Relaxed surfaces of Sc2CuAl3 (R-3m)

Miller indices refer to the conventional cell with roughly a = 5.3 Å, c = 12.4 Å. A slab's termination, or an adsorbate's site, needn't be the most stable one. Unless it was free, the lattice is the bulk crystal's, which may come from another functional.

A (10-11) slab with AlSc2 beyond the crystal's formula (Al10Cu3Sc8), relaxed in PBEsol:
21
Lattice="5.1427 0 0 -2.4031 4.5467 0 0 0 28.904" pbc="T T F"
Sc 1.474 2.211 7.611
Al 3.982 0.699 7.815
Sc -1.051 3.732 8.592
Al 0.155 1.442 10.131
Cu 2.743 1.446 10.099
Al 1.537 3.735 10.131
Sc -0.996 3.699 11.771
Al 1.54 2.171 12.295
Sc 4.071 0.645 12.839
Al 1.538 0.623 14.452
Cu 0.336 2.896 14.452
Al 2.908 2.896 14.452
Sc 4.147 0.6 16.065
Al -0.867 3.621 16.608
Sc 1.669 2.093 17.132
Al -0.864 2.057 18.773
Cu -2.07 4.346 18.805
Al 0.517 4.35 18.773
Sc 1.723 2.06 20.312
Al 4.236 0.546 21.089
Sc -0.801 3.581 21.293

A (10-11) slab with Al4Sc2 beyond the crystal's formula (Al16Cu4Sc10), relaxed in PBEsol:
30
Lattice="5.1427 0 0 -0.3364 9.0933 0 0 0 24.594" pbc="T T F"
Sc 3.675 2.184 7.62
Al 1.156 0.664 7.804
Al 3.632 5.262 7.823
Al 0.844 6.791 7.911
Sc 1.073 3.798 8.521
Sc 3.415 8.252 8.541
Cu 2.411 1.44 10.051
Al 4.99 1.435 10.113
Al 3.605 3.738 10.115
Cu 4.794 5.999 10.133
Al 2.273 6.001 10.178
Al 0.87 8.313 10.203
Sc 1.013 3.686 11.707
Sc 3.392 8.262 11.748
Al 3.605 2.172 12.297
Al 0.865 6.719 12.297
Sc 3.48 5.176 12.846
Sc 1.053 0.658 12.887
Al 0.86 5.124 14.391
Al 4.6 7.436 14.416
Al 3.604 0.606 14.479
Al 2.22 2.909 14.481
Cu 4.798 2.904 14.543
Cu 2.079 7.438 14.461
Sc 0.993 0.546 16.073
Sc 3.458 5.186 16.053
Al 0.886 6.646 16.683
Al 0.911 3.68 16.79
Al 3.241 8.175 16.771
Sc 3.534 2.16 16.974

A (10-11) slab with Al2Cu2Sc2 beyond the crystal's formula (Al14Cu6Sc10), relaxed in PBEsol:
30
Lattice="5.1427 0 0 -0.3364 9.0933 0 0 0 24.594" pbc="T T F"
Sc 3.673 2.19 7.645
Al 1.158 0.646 7.824
Al 3.681 5.296 7.873
Cu 0.84 6.784 8.165
Sc 1.071 3.875 8.52
Sc 3.432 8.196 8.51
Cu 2.405 1.448 10.082
Al 4.99 1.432 10.109
Al 3.602 3.732 10.113
Al 2.266 6.01 10.15
Cu 4.774 5.974 10.218
Al 0.873 8.305 10.17
Sc 1.02 3.687 11.723
Sc 3.376 8.261 11.755
Al 3.605 2.172 12.297
Al 0.865 6.719 12.297
Sc 3.497 5.176 12.839
Sc 1.047 0.657 12.871
Al 0.858 5.132 14.424
Al 4.607 7.427 14.444
Cu 2.099 7.463 14.376
Al 3.608 0.612 14.481
Al 2.219 2.912 14.485
Cu 4.804 2.896 14.512
Sc 0.996 0.469 16.074
Sc 3.441 5.241 16.084
Cu 0.89 6.653 16.429
Al 3.192 8.141 16.721
Al 0.909 3.698 16.77
Sc 3.537 2.154 16.949

A (10-11) slab with Al3 beyond the crystal's formula (Al12Cu3Sc6), relaxed in PBEsol:
21
Lattice="5.1427 0 0 -2.4031 4.5467 0 0 0 28.904" pbc="T T F"
Al 3.945 0.722 7.853
Al 1.523 2.181 7.883
Sc -1.035 3.722 8.486
Cu 2.743 1.446 10.082
Al 0.134 1.436 10.165
Al 1.533 3.757 10.165
Sc -0.999 3.701 11.728
Al 1.543 2.169 12.295
Sc 4.076 0.643 12.868
Al 1.538 0.623 14.452
Cu 0.336 2.896 14.452
Al 2.908 2.896 14.452
Sc 4.143 0.603 16.036
Al -0.87 3.623 16.609
Sc 1.672 2.091 17.176
Al -0.86 2.035 18.739
Al 0.538 4.356 18.739
Cu -2.07 4.346 18.822
Sc 1.708 2.07 20.418
Al -0.85 3.611 21.021
Al 4.274 0.523 21.051

A (10-11) slab with Al6 beyond the crystal's formula (Al18Cu4Sc8), relaxed in PBEsol:
30
Lattice="5.3082 0 0 0 8.8097 0 0 0 23.5199" pbc="T T F"
Al 1.332 2.255 7.423
Al 3.977 2.255 7.423
Al 1.32 6.416 7.394
Al 3.988 6.416 7.394
Al 0 8.714 7.407
Cu 2.654 4.313 7.728
Sc 2.654 8.731 8.859
Sc 0 4.323 9.024
Al 0 1.431 9.6
Al 2.654 5.874 9.636
Sc 2.654 2.851 10.137
Sc 0 7.243 10.158
Al 1.333 0.605 11.735
Al 3.975 0.605 11.735
Cu 0 2.806 11.76
Al 1.333 5.006 11.785
Al 3.975 5.006 11.785
Cu 2.654 7.211 11.76
Sc 2.654 2.76 13.383
Sc 0 7.178 13.362
Al 0 4.18 13.92
Al 2.654 8.547 13.883
Sc 0 1.288 14.496
Sc 2.654 5.69 14.661
Cu 2.654 1.298 15.791
Al 1.332 3.356 16.097
Al 3.977 3.356 16.097
Al 0 5.707 16.113
Al 1.32 8.005 16.126
Al 3.988 8.005 16.126

A (10-11) slab with Al2Sc2 beyond the crystal's formula (Al20Cu6Sc14), relaxed in PBEsol:
40
Lattice="5.1427 0 0 -0.3364 9.0933 0 0 0 28.904" pbc="T T F"
Sc 3.677 2.23 7.656
Al 1.147 0.817 7.862
Al 3.669 5.193 7.954
Sc 3.437 8.21 8.501
Sc 1.065 3.818 8.572
Cu 2.403 1.435 10.123
Al 4.988 1.431 10.13
Al 2.265 6.011 10.121
Al 0.87 8.276 10.08
Al 3.6 3.73 10.157
Cu 4.809 5.996 10.176
Sc 3.391 8.247 11.737
Sc 1.002 3.706 11.773
Al 3.606 2.164 12.291
Al 0.868 6.727 12.285
Sc 1.067 0.652 12.847
Sc 3.482 5.186 12.856
Al 0.867 5.174 14.449
Al 3.603 0.618 14.455
Al 2.235 2.896 14.452
Cu 4.806 2.896 14.452
Cu 2.067 7.443 14.452
Al 4.638 7.443 14.452
Sc 0.988 0.606 16.048
Sc 3.403 5.14 16.057
Al 0.864 3.628 16.613
Al 3.266 8.158 16.619
Sc 3.468 2.086 17.131
Sc 0.743 6.639 17.167
Al 0.87 2.062 18.747
Cu 4.468 8.889 18.728
Cu 2.067 4.357 18.781
Al 4.625 4.361 18.773
Al 3.263 6.61 18.824
Al 1.868 8.874 18.783
Sc 3.405 1.974 20.332
Sc 0.696 6.676 20.403
Al 0.8 0.599 20.95
Al 3.323 4.975 21.042
Sc 0.793 3.562 21.248

A (10-11) slab with AlCu2 beyond the crystal's formula (Al10Cu5Sc6), relaxed in PBEsol:
21
Lattice="5.1427 0 0 -2.4031 4.5467 0 0 0 28.904" pbc="T T F"
Al 3.85 0.779 7.89
Cu 1.554 2.162 8.147
Sc -1.035 3.723 8.46
Al 0.166 1.431 10.117
Al 1.552 3.731 10.117
Cu 2.786 1.42 10.237
Sc -0.985 3.692 11.741
Al 1.529 2.177 12.292
Sc 4.065 0.65 12.854
Al 1.538 0.623 14.452
Cu 0.336 2.896 14.452
Al 2.908 2.896 14.452
Sc 4.154 0.596 16.05
Al -0.856 3.615 16.612
Sc 1.658 2.1 17.163
Cu -2.113 4.372 18.666
Al -0.879 2.061 18.787
Al 0.507 4.361 18.787
Sc 1.708 2.069 20.444
Cu -0.881 3.629 20.757
Al 4.369 0.466 21.014

A (10-11) slab with Al7Sc2 beyond the crystal's formula (Al13Cu2Sc6), relaxed in PBEsol:
21
Lattice="5.1427 0 0 -2.4031 4.5467 0 0 0 27.8298" pbc="T T F"
Al -1.143 2.256 7.413
Al -2.34 4.508 7.411
Al 0.211 4.503 7.413
Sc 1.43 2.237 8.908
Al 3.902 0.747 9.623
Sc -1.065 3.74 10.174
Al 0.175 1.446 11.75
Al 1.543 3.716 11.75
Cu 2.742 1.447 11.763
Sc -0.992 3.696 13.376
Al 1.538 2.172 13.915
Sc 4.068 0.648 14.454
Al 1.533 0.628 16.08
Cu 0.334 2.897 16.067
Al 2.901 2.898 16.08
Sc 4.141 0.604 17.656
Al -0.826 3.597 18.207
Sc 1.646 2.107 18.922
Al -0.923 2.088 20.417
Al -2.13 4.382 20.419
Al 0.462 4.387 20.417

A (10-11) slab with Al2Cu3 beyond the crystal's formula (Al8Cu5Sc4), relaxed in PBEsol:
17
Lattice="5.1427 0 0 -2.4031 4.5467 0 0 0 26.7556" pbc="T T F"
Cu -1.002 3.703 8.279
Al 0.197 1.418 8.958
Al 1.578 3.71 8.958
Cu 2.804 1.409 9.144
Sc -0.967 3.681 10.729
Al 1.522 2.182 11.188
Sc 4.078 0.641 11.791
Al 1.538 0.623 13.378
Cu 0.336 2.896 13.378
Al 2.908 2.896 13.378
Sc 4.14 0.604 14.965
Al -0.849 3.61 15.568
Sc 1.64 2.111 16.026
Cu -2.131 4.383 17.612
Al -0.905 2.082 17.798
Al 0.476 4.374 17.798
Cu 1.675 2.089 18.477
